Relaxed structures from a DFT study of these cases:
- an O vacancy with added NH near the interface of amorphous SiO2 on amorphous InGaZnO4 (model 2)
- an O vacancy near the interface of amorphous SiO2 on amorphous InGaZnO4 (model 2)

They can include metastable forms and reference structures, such as a clean host or a free molecule. Learned potentials proposed many of the starting structures, and made any amorphous part.

A periodic cell (Ga20HIn20NO149Si35Zn20, charge +4), relaxed in r2SCAN:
246
Lattice="11 0 0 0 11 0 0 0 26.7144" pbc="T T T"
O 3.808 9.025 -0.002
O 4.55 3.037 0.061
O 6.358 0.88 0.217
O 6.832 6.391 0.334
H 9.162 6.846 0.392
Zn 9.307 0.723 0.465
Zn 10.446 3.344 0.484
Zn 5.244 10.369 0.465
O 7.069 3.422 0.619
O 6.581 8.907 0.86
O 9.552 9.919 0.901
N 9.671 6.36 1.17
Zn 3 7.816 1.324
Ga 2.268 10.802 1.408
Zn 0.611 6.172 1.55
O 9.313 2.27 1.683
Zn 2.071 2.808 1.737
O 8.961 5.54 1.742
O 4.135 6.348 1.706
O 0.624 4.228 1.821
O 1.471 9.181 1.786
O 4.027 10.989 1.854
O 1.334 1.105 2.278
In 6.022 6.659 2.326
In 8.074 9.508 2.352
In 7.741 3.262 2.698
O 3.348 3.453 2.922
O 1.702 6.858 2.922
Zn 10.42 1.236 2.99
O 7.732 7.596 3.191
O 6.751 5.008 3.421
In 3.177 5.43 3.412
O 8.892 0.072 3.477
Ga 4.566 10.322 3.499
O 6.437 1.976 3.568
Ga 1.649 8.595 3.708
O 6.411 10.151 3.734
O 3.547 8.814 3.781
In 0.083 4.218 3.939
Zn 4.607 2.429 3.967
Ga 8.485 6.018 4.239
O 8.995 4.057 4.281
O 10.326 6.313 4.326
O 0.252 2.209 4.432
Zn 1.831 1.041 4.502
O 4.692 6.444 4.453
O 3.835 0.645 4.557
Ga 7.281 0.73 4.636
O 0.88 10.085 4.592
Zn 6.966 8.586 5.106
O 1.723 4.873 5.175
Ga 5.846 5.109 5.181
Zn 9.925 10.785 5.255
O 4.498 3.784 5.437
O 7.231 6.585 5.545
Ga 3.847 7.818 5.53
O 1.864 7.847 5.564
O 8.715 1.336 5.739
O 8.592 9.401 5.8
O 5.225 9.05 6.019
Ga 2.801 3.722 6.208
In 0.295 6.422 6.241
O 6.257 0.956 6.331
O 2.426 1.892 6.346
In 9.146 3.297 6.44
O 6.989 4.251 6.413
Ga 1.13 9.519 6.479
In 4.36 0.113 6.592
O 0.059 0.018 6.895
O 9.527 5.378 6.968
O 4.218 6.769 7.073
O 2.764 9.87 7.245
Ga 7.757 5.842 7.276
Ga 0.904 1.531 7.429
Zn 6.238 2.734 7.37
O 10.842 8.332 7.392
Zn 7.995 0.576 7.475
O 10.993 3.121 7.453
Ga 8.977 8.815 7.502
Zn 5.722 7.958 7.664
O 2.812 4.213 7.992
O 7.668 7.598 7.979
O 8.108 2.423 8.178
O 1.166 6.166 8.189
Ga 3.106 6.168 8.404
O 4.415 0.672 8.637
O 8.444 10.157 8.644
Zn 0.787 4.318 8.748
Zn 3.404 2.515 8.894
O 5.405 3.106 9.032
O 7.261 5.269 9.024
O 1.694 1.473 9.091
Ga 0.612 7.8 9.239
O 5.286 8.843 9.239
In 3.427 9.802 9.256
O 2.557 7.77 9.557
O 4.284 5.866 9.825
Ga 8.597 2.634 9.94
Ga 5.708 4.685 9.937
O 10.054 7.155 9.947
Ga 8.696 5.925 10.025
Zn 9.758 10.484 10.048
O 9.971 1.424 10.092
O 0.468 9.529 10.066
Ga 0.67 1.937 10.535
In 5.23 1.316 10.553
O 9.291 4.251 10.559
In 6.823 8.81 10.573
O 1.028 3.808 10.72
O 3.685 2.676 10.862
O 7.302 2.011 11.125
O 3.405 10.671 11.128
Ga 3.74 7.096 11.197
O 7.832 7.012 11.252
O 5.974 10.58 11.449
O 8.613 9.677 11.508
Ga 2.699 3.924 11.672
O 5.975 4.697 11.746
In 1.501 10.109 11.795
O 5.326 7.854 11.99
O 0.846 1.102 12.13
Zn 10.53 4.542 12.065
O 3.002 5.678 12.234
In 9.589 7.943 12.274
O 2.711 8.284 12.28
In 7.517 0.311 12.576
O 10.845 6.337 12.564
Zn 6.962 3.332 12.684
In 6.689 6.31 12.907
In 4.313 9.666 12.863
Zn 1.458 7.064 13.183
O 0.273 9.03 13.319
O 2.455 3.436 13.417
O 6.158 1.834 13.524
O 8.057 4.655 13.634
O 10.332 3.417 13.688
O 2.379 10.491 13.839
O 8.94 0.587 13.91
O 8.2 7.482 13.885
In 0.925 2.027 13.973
O 5.569 10.49 14.241
In 3.387 5.046 14.306
O 5.22 6.161 14.454
Si 1.085 9.831 14.53
Si 9.156 4.02 14.677
Si 5.57 1.009 14.807
O 0.127 0.05 15.04
O 2.086 6.501 15.048
O 4.116 1.598 15.215
Si 9.489 10.873 15.22
Si 8.137 8.017 15.42
O 9.037 9.346 15.397
O 8.358 2.903 15.515
O 3.955 8.226 15.56
Si 5.238 7.24 15.713
O 6.543 8.153 15.729
O 1.615 2.484 15.789
O 9.835 4.984 15.803
O 1.369 8.889 15.791
O 6.545 1.116 16.096
Si 2.465 7.743 16.052
Si 3.144 2.436 16.181
O 3.792 4.032 16.204
O 9.117 0.629 16.58
Si 7.958 1.745 16.564
O 8.67 7.095 16.611
O 5.001 6.285 16.999
Si 9.398 5.769 17.161
Si 4.716 4.749 17.406
O 6.082 3.938 17.466
O 2.514 7.468 17.622
O 3.217 1.937 17.695
O 7.937 2.296 18.071
O 8.403 4.919 18.114
O 10.616 6.223 18.123
O 0.791 0.782 18.396
Si 7.362 3.741 18.451
Si 2.058 1.764 18.799
O 3.945 4.668 18.8
Si 2.603 7.888 19.185
O 9.903 9.779 19.225
O 1.43 3.181 19.259
O 3.003 9.43 19.449
Si 10.89 0.052 19.538
Si 10.883 6.538 19.695
O 1.191 7.47 19.833
O 3.731 7.019 19.924
O 2.916 1.071 19.99
O 6.912 3.694 19.987
Si 3.836 5.45 20.221
O 9.962 1.134 20.344
O 9.722 7.425 20.411
O 0.062 5.114 20.478
Si 2.575 10.583 20.511
Si 1.238 4.006 20.631
Si 9.327 8.983 20.554
O 0.977 10.5 20.625
O 7.735 9.037 20.919
O 2.586 4.815 21.01
O 5.134 5.294 21.127
Si 6.468 4.45 21.326
O 7.653 5.495 21.671
Si 9.429 0.57 21.769
O 1.008 2.906 21.814
O 9.841 9.956 21.821
O 7.814 0.528 21.92
O 3.207 10.468 21.977
O 5.703 9.901 22.241
Si 7.295 9.991 22.174
O 6.115 3.357 22.485
O 10.069 1.478 22.946
Si 4.462 10.619 22.943
Si 8.323 5.92 23.055
Si 0.473 2.24 23.157
O 9.004 7.379 23.205
O 9.573 4.896 23.29
O 4.897 1.127 23.36
Si 5.341 2.635 23.669
O 7.864 9.624 23.681
O 1.405 1.196 24.031
O 3.96 3.354 24.237
O 7.207 5.692 24.2
O 0.412 3.421 24.283
Si 8.96 8.595 24.279
O 4.045 9.85 24.307
Si 10.626 4.797 24.472
O 0.739 5.974 24.508
O 3.091 7.34 24.747
O 10.401 9.122 24.762
O 6.384 2.729 24.971
O 5.653 7.991 25.214
Si 4.119 8.525 25.196
Si 2.021 6.337 25.415
Si 1.181 1.258 25.63
Si 3.378 3.489 25.732
O 8.295 8.001 25.689
O 9.788 4.698 25.917
In 7.597 4.785 25.887
O 2.735 4.964 25.956
O 10.701 1.645 26.182
O 2.196 2.432 26.27
Si 6.816 7.852 26.314
O 1.598 10.84 26.345
Si 6.043 2.389 26.557
In 0.238 9.134 26.599
O 1.381 7.156 26.709

A periodic cell (Ga20HIn20NO149Si35Zn20, charge +2), relaxed in r2SCAN:
246
Lattice="11 0 0 0 11 0 0 0 26.7144" pbc="T T T"
O 4.742 3.114 0.019
O 6.963 1.304 0.226
O 3.585 9.082 0.165
Zn 9.022 0.985 0.276
O 7.227 3.799 0.538
O 6.515 6.81 0.508
Zn 10.541 3.493 0.576
H 9.665 7.364 0.553
O 6.88 9.384 0.859
O 9.83 10.328 0.966
Zn 5.881 10.99 1.009
Ga 2.587 10.587 1.187
Zn 2.769 7.568 1.266
N 9.595 7.293 1.567
O 9.426 2.342 1.747
Zn 2.115 2.679 1.696
O 3.994 6.178 1.707
O 8.854 5.984 1.756
O 1.512 9.189 1.83
O 4.244 0.068 1.872
O 0.693 4.254 2.034
O 1.573 0.9 2.165
In 8.52 9.176 2.29
Zn 0.012 6.275 2.427
Zn 10.547 0.732 2.511
In 5.794 6.65 2.479
In 7.812 3.306 2.65
O 3.294 3.295 3.007
O 1.698 6.867 3
In 2.997 5.283 3.348
O 6.492 1.954 3.434
O 6.737 4.982 3.439
O 7.427 7.681 3.357
Ga 4.599 10.267 3.529
O 8.94 10.861 3.462
Ga 1.713 8.596 3.692
O 3.604 8.759 3.793
O 6.395 10.19 3.763
In 0.069 3.637 3.946
Zn 4.678 2.36 3.963
Ga 8.379 6.069 4.078
Zn 1.9 0.843 4.316
O 0.144 1.65 4.288
O 9.066 4.1 4.277
O 10.163 6.573 4.314
O 4.569 6.292 4.437
Ga 7.323 0.668 4.51
O 3.844 0.595 4.552
O 0.918 9.989 4.621
O 1.559 4.674 5.125
Zn 6.949 8.658 5.081
Ga 5.815 5.049 5.204
Zn 10.011 10.993 5.173
O 4.507 3.677 5.48
Ga 3.831 7.716 5.522
O 8.652 1.392 5.647
O 7.158 6.527 5.576
O 1.88 7.76 5.61
O 8.445 9.603 5.938
O 5.182 8.976 6.037
In 0.237 6.348 6.138
Ga 2.773 3.619 6.158
O 6.22 0.922 6.274
O 2.37 1.812 6.285
O 6.983 4.174 6.414
In 9.047 3.287 6.466
Ga 1.091 9.446 6.47
In 4.348 0.042 6.563
O 10.989 10.935 6.92
O 9.527 5.336 7.028
O 4.249 6.66 7.059
Ga 7.746 5.82 7.234
O 2.711 9.859 7.248
Zn 7.938 0.434 7.34
Zn 6.197 2.638 7.326
Ga 0.88 1.446 7.378
O 10.953 3.038 7.371
O 10.793 8.272 7.379
Ga 8.959 8.821 7.507
Zn 5.739 7.878 7.628
O 2.772 4.144 7.94
O 7.7 7.559 8.016
O 1.15 6.115 8.116
O 8.079 2.289 8.161
Ga 3.081 6.093 8.352
O 4.41 0.617 8.607
Zn 0.746 4.263 8.647
O 8.355 10.099 8.728
Zn 3.378 2.458 8.849
O 1.663 1.427 9.047
O 5.399 3.05 9.007
O 7.234 5.227 8.979
Ga 0.602 7.738 9.179
O 5.272 8.752 9.211
In 3.434 9.743 9.215
O 2.545 7.71 9.514
O 4.235 5.778 9.798
Ga 8.575 2.576 9.899
Ga 5.693 4.636 9.889
Ga 8.682 5.89 9.951
O 10.102 7.06 9.98
O 0.447 9.465 10.044
Zn 9.764 10.466 10.027
O 9.963 1.394 10.11
In 6.909 8.841 10.424
In 5.235 1.298 10.493
Ga 0.671 1.908 10.499
O 9.261 4.209 10.507
O 1.014 3.781 10.671
O 3.648 2.611 10.826
O 7.292 1.988 11.12
Ga 3.739 7.059 11.139
O 3.408 10.617 11.086
O 7.831 7.005 11.171
O 5.99 10.552 11.382
O 8.638 9.654 11.516
Ga 2.695 3.893 11.614
O 5.964 4.67 11.704
In 1.507 10.06 11.75
O 5.324 7.825 11.928
Zn 10.516 4.523 11.992
O 0.867 1.062 12.091
O 2.996 5.643 12.198
In 9.612 7.886 12.198
O 2.711 8.238 12.24
In 7.511 0.279 12.546
O 10.826 6.277 12.618
Zn 6.956 3.313 12.652
In 6.682 6.314 12.817
In 4.344 9.623 12.783
Zn 1.468 7.008 13.135
O 0.279 8.993 13.283
O 2.471 3.393 13.368
O 6.128 1.83 13.515
O 8.06 4.656 13.576
O 10.33 3.403 13.653
O 8.955 0.644 13.85
O 8.194 7.473 13.818
O 2.4 10.44 13.799
In 0.923 2.011 13.913
O 5.6 10.458 14.183
In 3.405 4.999 14.252
O 5.23 6.121 14.394
Si 1.099 9.79 14.483
Si 9.153 4.024 14.624
Si 5.571 0.969 14.781
O 0.136 0.012 14.988
O 2.113 6.45 15.028
Si 9.494 10.899 15.148
O 4.104 1.486 15.247
Si 8.143 8.022 15.342
O 8.967 9.397 15.308
O 8.31 2.933 15.465
O 3.981 8.167 15.556
O 1.608 2.441 15.738
Si 5.259 7.172 15.669
O 6.557 8.095 15.701
O 1.39 8.85 15.749
O 9.829 4.972 15.771
Si 2.481 7.699 16.021
O 6.56 1.094 16.066
O 3.832 3.949 16.143
Si 3.127 2.375 16.161
O 9.148 0.67 16.511
Si 7.963 1.761 16.515
O 8.767 7.154 16.531
O 5.072 6.186 16.94
Si 9.359 5.777 17.108
Si 4.641 4.7 17.403
O 2.522 7.435 17.595
O 3.137 1.932 17.697
O 5.916 3.822 17.759
O 8.239 4.968 17.945
O 7.954 2.317 18.023
O 10.518 6.159 18.168
O 0.709 0.781 18.432
Si 7.363 3.732 18.49
O 3.655 4.776 18.653
Si 1.988 1.758 18.815
Si 2.553 7.889 19.151
O 1.375 3.174 19.289
O 9.811 9.786 19.295
O 2.956 9.436 19.378
Si 10.829 0.041 19.59
Si 10.829 6.545 19.717
O 1.111 7.519 19.755
O 2.858 1.054 19.992
O 3.637 7.03 19.966
O 7.245 3.71 20.088
Si 3.785 5.442 20.132
O 9.931 1.13 20.416
O 0.1 5.15 20.52
O 9.676 7.427 20.458
Si 2.542 10.552 20.49
Si 9.272 8.985 20.643
O 0.946 10.455 20.625
Si 1.241 4.005 20.67
O 5.235 5.239 20.741
O 2.637 4.753 21.027
O 7.688 9.041 21.049
Si 6.492 4.439 21.312
O 0.977 2.908 21.835
Si 9.406 0.576 21.852
O 9.826 9.962 21.885
O 3.214 10.369 21.922
O 7.786 0.529 22.005
O 7.503 5.507 21.951
Si 7.257 10.002 22.313
O 5.93 3.352 22.361
O 5.673 9.877 22.453
O 10.062 1.498 23.006
Si 4.362 10.624 23.002
Si 0.466 2.28 23.212
O 4.759 1.165 23.264
O 9.649 4.961 23.35
Si 8.286 5.855 23.303
O 8.882 7.37 23.321
Si 5.282 2.637 23.625
O 7.888 9.683 23.797
O 1.415 1.247 24.063
O 3.962 3.399 24.248
O 0.456 3.47 24.308
O 0.925 6.009 24.363
Si 8.926 8.587 24.378
O 3.811 9.994 24.387
Si 10.752 4.894 24.501
O 7.361 5.539 24.57
O 6.415 2.649 24.808
O 3.224 7.396 24.837
O 10.366 9.08 24.85
O 5.624 8.47 25.346
Si 2.077 6.406 25.426
Si 4.018 8.729 25.357
Si 1.219 1.324 25.675
Si 3.474 3.56 25.772
O 8.217 7.995 25.775
O 10.078 4.906 26.009
O 2.79 5.013 25.978
O 10.767 1.764 26.249
O 2.32 2.456 26.311
O 1.639 10.871 26.282
Si 6.32 2.73 26.417
In 8.055 5.545 26.456
Si 6.744 8.211 26.45
O 1.332 7.212 26.637
In 0.303 9.182 26.645

A periodic cell (Ga20HIn20NO149Si35Zn20, charge +4), relaxed in HSE06:
246
Lattice="11 0 0 0 11 0 0 0 26.7144" pbc="T T T"
O 6.592 0.86 0.204
Zn 8.68 0.928 0.298
O 6.989 6.459 0.397
O 9.586 6.642 0.415
Zn 10.449 3.173 0.451
O 6.952 3.449 0.527
O 1.575 6.361 0.458
Zn 5.262 10.392 0.518
N 10.325 7.481 0.806
O 6.486 8.916 0.945
O 9.308 10.245 0.966
Ga 2.271 10.527 1.153
H 1.096 4.919 1.256
Zn 2.814 7.653 1.27
O 9.239 2.274 1.7
O 0.776 4.067 1.677
O 4.257 6.49 1.723
Zn 2.252 2.535 1.771
O 4.004 10.993 1.844
O 1.321 0.924 1.912
O 1.562 9.054 2.007
In 6.133 6.721 2.352
In 8.03 9.574 2.447
In 7.763 3.404 2.631
Zn 0.102 7.26 2.591
Zn 10.479 0.99 2.698
O 7.95 7.558 2.93
O 3.319 3.454 2.992
O 1.832 6.861 3.24
O 6.475 4.883 3.307
In 3.331 5.466 3.285
Ga 4.649 10.439 3.494
O 6.545 2.048 3.559
O 9.271 4.662 3.59
O 9.005 10.998 3.646
In 0.24 4.04 3.825
O 6.481 10.227 3.832
Ga 1.949 8.717 3.874
Zn 4.717 2.523 4.008
O 3.785 8.905 3.96
O 0.348 2.067 4.153
Ga 8.732 6.37 4.176
O 10.384 7.127 4.415
O 4.697 6.441 4.536
O 3.941 0.747 4.604
Ga 7.414 0.841 4.639
Zn 1.926 1.048 4.632
O 1.089 10.187 4.71
Ga 5.914 5.117 5.104
O 1.546 4.853 5.262
O 7.305 6.657 5.329
Zn 10.011 0.013 5.378
O 4.538 3.827 5.512
O 8.819 1.653 5.636
Ga 3.992 7.836 5.619
Zn 7.096 8.738 5.647
O 2.05 7.961 5.739
Ga 2.826 3.848 6.249
In 0.425 6.552 6.215
O 6.386 1.015 6.349
O 5.267 9.114 6.263
O 8.589 9.832 6.298
O 2.404 2.04 6.375
O 7.085 4.319 6.371
In 4.501 0.156 6.612
O 9.564 5.438 6.643
Ga 1.243 9.655 6.555
In 9.2 3.347 6.69
O 0.123 0.155 6.983
Ga 7.814 5.954 7.109
O 4.249 6.777 7.176
Zn 6.31 2.793 7.346
O 2.812 10.177 7.344
O 10.973 8.507 7.39
Zn 8.012 0.433 7.512
Ga 0.999 1.619 7.544
O 7.551 7.734 7.589
O 10.994 3.151 7.687
Zn 5.633 7.924 7.919
Ga 9.086 8.767 7.874
O 2.833 4.322 8.046
O 8.138 2.337 8.266
O 1.113 6.214 8.259
Ga 3.037 6.362 8.481
O 4.586 0.77 8.672
Zn 0.883 4.385 8.849
Zn 3.477 2.637 8.937
O 7.261 5.508 8.927
O 5.487 3.27 9.001
O 8.336 10.077 9.008
O 1.799 1.53 9.194
O 9.73 7.357 9.198
Ga 0.552 7.913 9.209
In 3.525 9.929 9.299
O 2.436 8.029 9.364
O 5.279 8.803 9.51
Ga 5.736 4.865 9.865
O 4.262 6.032 9.888
Ga 8.681 2.716 9.994
Ga 8.673 6.079 9.992
O 10.046 1.516 10.221
Zn 9.694 10.619 10.326
In 5.403 1.512 10.496
O 9.35 4.412 10.462
O 0.182 9.339 10.479
Ga 0.77 1.983 10.63
In 6.952 9.039 10.657
O 1.114 3.85 10.827
O 3.838 2.816 10.9
O 7.379 2.153 11.197
O 3.373 10.746 11.163
O 8.018 7.198 11.301
Ga 4.005 7.126 11.39
O 5.995 10.777 11.48
O 6.112 4.928 11.659
Ga 2.798 3.977 11.757
O 8.586 9.837 11.819
In 1.547 10.101 11.864
Zn 10.576 4.695 12.026
O 0.917 1.12 12.214
O 10.963 6.558 12.184
O 5.506 7.986 12.168
O 2.856 8.323 12.234
O 3.146 5.722 12.342
In 9.671 8.148 12.458
Zn 6.931 3.49 12.658
In 7.46 0.451 12.775
In 4.381 9.823 12.851
In 6.821 6.439 12.964
Zn 1.537 7.127 13.134
O 2.503 3.509 13.491
O 0.418 9.001 13.474
O 6.172 2.042 13.625
O 8.083 4.747 13.624
O 10.39 3.603 13.675
O 9.039 0.748 13.942
O 2.492 10.473 13.889
In 0.922 2.152 13.988
O 8.348 7.492 14.003
O 5.679 10.661 14.22
In 3.422 5.119 14.406
O 5.292 6.193 14.505
Si 1.207 9.879 14.641
Si 9.179 4.131 14.667
Si 5.609 1.155 14.874
O 0.205 0.094 15.054
O 2.118 6.612 15.056
Si 9.566 10.985 15.232
O 4.135 1.649 15.287
O 9.023 9.485 15.365
O 8.434 2.98 15.494
Si 8.209 8.112 15.503
O 4.027 8.237 15.68
O 1.608 2.515 15.813
O 9.793 5.127 15.789
Si 5.302 7.245 15.782
O 6.609 8.164 15.779
O 1.492 8.999 15.942
O 6.619 1.216 16.132
Si 2.523 7.783 16.143
Si 3.127 2.472 16.231
O 3.76 4.07 16.266
O 9.199 0.728 16.597
Si 8.043 1.845 16.571
O 8.81 7.285 16.723
O 5.053 6.279 17.055
Si 9.396 5.858 17.186
O 6.067 3.91 17.442
Si 4.72 4.753 17.46
O 3.188 1.925 17.722
O 2.535 7.414 17.695
O 8.047 2.425 18.058
O 8.305 5.061 18.072
O 10.653 6.142 18.143
O 0.766 0.712 18.312
Si 7.353 3.815 18.433
Si 1.993 1.707 18.782
O 3.963 4.643 18.85
O 9.852 9.697 19.044
O 1.345 3.123 19.215
Si 2.576 7.811 19.274
Si 10.804 10.983 19.404
O 2.947 9.352 19.55
Si 10.844 6.477 19.721
O 6.857 3.716 19.94
O 1.153 7.392 19.889
O 2.812 0.997 19.981
O 3.677 6.928 20.037
O 9.829 1.073 20.124
Si 3.775 5.352 20.302
O 9.641 7.385 20.325
Si 9.188 8.934 20.35
O 10.985 5.047 20.491
O 7.566 8.982 20.547
O 0.83 10.443 20.547
Si 2.428 10.533 20.536
Si 1.136 3.908 20.611
O 2.495 4.688 21.007
O 5.035 5.137 21.247
Si 6.4 4.319 21.348
O 7.558 0.486 21.487
Si 9.181 0.545 21.512
O 9.587 9.936 21.617
O 0.85 2.761 21.721
O 7.569 5.354 21.727
O 5.397 9.822 21.723
Si 6.997 9.962 21.728
O 2.952 10.481 22.05
O 6.1 3.104 22.384
O 9.751 1.476 22.708
Si 4.356 10.409 22.8
Si 0.202 2.116 23.032
Si 8.188 5.928 23.08
O 8.668 7.461 23.075
O 5.008 0.801 23.328
O 7.401 9.658 23.291
O 9.548 5.092 23.352
Si 5.364 2.345 23.571
O 1.026 0.996 23.898
Si 8.537 8.772 24.003
O 3.934 2.972 24.073
O 0.216 3.304 24.135
O 4.058 9.506 24.104
O 7.109 5.661 24.243
O 9.923 9.475 24.399
Si 10.546 4.698 24.51
O 0.701 5.787 24.767
O 6.378 2.527 24.87
O 2.869 7.242 25.034
Si 3.929 8.439 25.276
Si 0.919 1.063 25.511
Si 3.329 3.112 25.549
O 5.395 7.8 25.486
O 7.974 8.348 25.506
Si 2.024 6.009 25.671
O 2.884 4.629 25.77
O 9.682 4.421 25.892
In 7.655 4.885 25.946
O 2.091 2.134 26.037
O 10.477 1.5 26.112
O 1.274 10.594 26.188
In 10.538 9.332 26.283
Si 6.716 7.887 26.374
Si 6.062 2.319 26.452
O 4.47 2.622 26.643
O 3.598 9.208 26.693

A periodic cell (Ga20HIn20NO149Si35Zn20, charge +4), relaxed in HSE06:
246
Lattice="11 0 0 0 11 0 0 0 26.7144" pbc="T T T"
In 10.975 9.421 0.017
O 1.62 6.465 0.138
O 3.506 9.081 0.104
O 6.946 1.144 0.188
Zn 8.944 0.989 0.295
O 10.07 7.318 0.254
O 7.257 3.68 0.526
O 6.755 6.651 0.512
Zn 10.591 3.316 0.566
H 1.379 5.683 0.669
Zn 5.672 10.869 0.738
O 6.596 9.206 0.98
N 9.73 6.489 1.06
Ga 2.507 10.527 1.149
O 9.562 10.353 1.219
Zn 2.819 7.641 1.301
Zn 2.193 2.629 1.65
O 1.396 9.111 1.739
O 9.399 2.303 1.789
O 4.087 6.309 1.77
O 4.186 10.983 1.849
O 0.823 4.126 1.868
O 1.545 0.867 2.116
In 5.952 6.579 2.454
In 8.086 9.49 2.546
Zn 10.465 0.766 2.635
In 7.823 3.311 2.721
Zn 10.791 6.437 2.738
O 7.832 7.475 2.939
O 3.298 3.368 2.984
O 1.617 6.847 2.995
In 3.049 5.359 3.336
O 6.458 1.913 3.391
O 6.542 4.821 3.409
Ga 4.62 10.275 3.531
O 9.317 4.699 3.582
Ga 1.688 8.59 3.729
O 8.872 10.983 3.726
In 0.163 3.695 3.837
O 3.578 8.793 3.772
Zn 4.684 2.451 3.922
O 6.428 10.095 3.909
Zn 1.927 0.81 4.177
O 0.235 1.753 4.289
Ga 8.566 6.328 4.267
O 3.867 0.651 4.519
O 4.545 6.349 4.493
O 10.228 7.108 4.49
Ga 7.296 0.826 4.635
O 0.969 10.064 4.58
O 1.547 4.743 5.126
Ga 5.799 5.08 5.136
O 8.657 1.992 5.314
Zn 9.91 0.38 5.378
O 7.125 6.682 5.364
O 4.529 3.708 5.523
Ga 3.832 7.797 5.541
O 1.907 7.862 5.626
Zn 6.941 8.855 5.64
Ga 2.799 3.774 6.212
In 0.285 6.52 6.226
O 5.047 9.136 6.173
O 6.26 1.014 6.316
O 2.508 1.958 6.446
O 6.973 4.358 6.433
Ga 1.093 9.642 6.441
O 8.426 9.975 6.356
In 4.254 0.269 6.577
In 9.068 3.391 6.717
O 9.417 5.473 6.686
O 0.034 0.17 6.909
Ga 7.666 6.011 7.141
O 4.143 6.775 7.122
Zn 6.165 2.798 7.287
O 2.643 10.135 7.305
O 10.858 8.517 7.35
Ga 0.98 1.593 7.461
O 10.969 3.15 7.521
Zn 7.739 0.379 7.624
O 7.423 7.806 7.579
Zn 5.481 7.987 7.849
Ga 8.979 8.815 7.845
O 2.757 4.329 7.991
O 8.048 2.284 8.229
O 1.008 6.194 8.219
Ga 2.947 6.335 8.438
O 4.506 0.725 8.648
Zn 0.806 4.345 8.785
Zn 3.393 2.64 8.903
O 7.159 5.546 8.942
O 5.407 3.247 8.983
O 8.21 10.056 9.068
O 1.703 1.552 9.154
O 9.637 7.381 9.172
Ga 0.459 7.924 9.169
O 2.341 7.997 9.328
In 3.419 9.899 9.251
O 5.163 8.752 9.514
Ga 5.648 4.844 9.854
O 4.167 6.002 9.856
Ga 8.582 2.695 9.968
Ga 8.607 6.083 9.973
O 9.964 1.518 10.199
Zn 9.62 10.619 10.335
O 9.274 4.399 10.406
O 0.128 9.364 10.437
In 5.275 1.473 10.499
Ga 0.69 1.99 10.6
In 6.876 9.017 10.637
O 1.041 3.86 10.781
O 3.746 2.823 10.867
O 3.329 10.761 11.114
O 7.282 2.139 11.162
Ga 3.956 7.144 11.331
O 7.968 7.194 11.294
O 5.935 10.758 11.474
O 6.04 4.919 11.647
Ga 2.726 4.008 11.719
O 8.526 9.829 11.826
In 1.501 10.117 11.828
Zn 10.51 4.699 11.978
O 10.912 6.562 12.143
O 0.864 1.132 12.184
O 5.455 7.978 12.151
O 2.812 8.345 12.182
O 3.089 5.747 12.314
In 9.622 8.147 12.447
Zn 6.89 3.488 12.631
In 7.415 0.445 12.757
In 4.34 9.828 12.831
In 6.777 6.433 12.943
Zn 1.504 7.122 13.078
O 0.382 9.005 13.441
O 2.467 3.525 13.455
O 6.144 2.044 13.609
O 10.362 3.616 13.64
O 8.059 4.75 13.582
O 2.452 10.486 13.848
O 9.004 0.819 13.902
In 0.892 2.168 13.961
O 8.31 7.486 13.988
O 5.657 10.664 14.212
In 3.398 5.122 14.377
O 5.273 6.182 14.491
Si 9.165 4.163 14.638
Si 1.169 9.887 14.605
Si 5.591 1.163 14.864
O 0.165 0.103 15.015
O 2.098 6.624 15.012
Si 9.522 0.034 15.185
O 4.106 1.644 15.25
O 8.936 9.546 15.277
O 8.42 3.041 15.505
Si 8.195 8.139 15.473
O 4.022 8.236 15.639
O 9.811 5.187 15.72
O 1.593 2.531 15.784
Si 5.289 7.235 15.767
O 6.606 8.136 15.798
O 1.48 9.012 15.902
O 6.598 1.267 16.125
Si 2.511 7.793 16.095
Si 3.111 2.472 16.202
O 3.769 4.062 16.244
O 9.171 0.764 16.564
Si 8.025 1.894 16.57
O 8.903 7.373 16.677
O 5.039 6.271 17.038
Si 9.435 5.92 17.127
O 6.054 3.912 17.524
Si 4.707 4.748 17.456
O 2.534 7.416 17.643
O 3.188 1.908 17.683
O 8.296 5.131 17.943
O 8.056 2.474 18.063
O 10.661 6.153 18.138
O 0.793 0.709 18.379
Si 7.402 3.89 18.432
Si 2.042 1.701 18.793
O 3.929 4.652 18.834
O 1.425 3.124 19.235
Si 2.611 7.824 19.217
O 9.925 9.68 19.18
O 3.001 9.367 19.464
Si 10.883 10.97 19.51
Si 10.9 6.469 19.717
O 1.199 7.405 19.853
O 2.915 1.004 19.962
O 7.094 3.937 19.989
O 3.719 6.957 19.982
O 9.912 1.048 20.255
Si 3.825 5.387 20.281
O 9.726 7.348 20.409
O 0.067 5.039 20.474
Si 9.312 8.904 20.506
Si 2.565 10.53 20.509
Si 1.228 3.919 20.623
O 0.967 10.456 20.614
O 7.713 8.928 20.825
O 2.572 4.721 21.035
O 5.12 5.219 21.181
Si 6.517 4.48 21.38
O 7.714 0.424 21.728
Si 9.334 0.5 21.667
O 0.962 2.776 21.743
O 9.788 9.903 21.751
O 7.562 5.557 21.948
O 3.197 10.433 21.971
Si 7.218 9.889 22.054
O 5.635 9.646 22.166
O 6.21 3.211 22.336
O 9.96 1.416 22.843
Si 4.481 10.477 22.909
Si 0.395 2.115 23.077
O 5.152 0.911 23.23
O 9.688 4.978 23.313
Si 8.361 5.921 23.283
O 8.988 7.413 23.39
Si 5.539 2.43 23.542
O 7.791 9.669 23.574
O 1.296 1.064 23.961
O 4.11 3.031 24.091
O 0.402 3.283 24.196
Si 8.847 8.718 24.331
O 3.963 9.86 24.321
Si 10.763 4.718 24.444
O 0.986 5.786 24.421
O 7.42 5.614 24.541
O 6.593 2.592 24.79
O 3.066 7.351 24.871
O 10.224 9.351 24.866
Si 3.969 8.627 25.334
Si 2.247 6.07 25.359
O 5.503 8.159 25.451
Si 1.157 1.215 25.565
Si 3.592 3.236 25.584
O 3.122 4.763 25.711
O 8.097 8.289 25.734
O 10.084 4.634 25.936
O 10.724 1.619 26.223
O 2.328 2.301 26.151
O 1.554 10.785 26.244
Si 6.389 2.597 26.383
In 8.141 5.361 26.363
Si 6.711 8.091 26.482
O 4.782 2.818 26.639
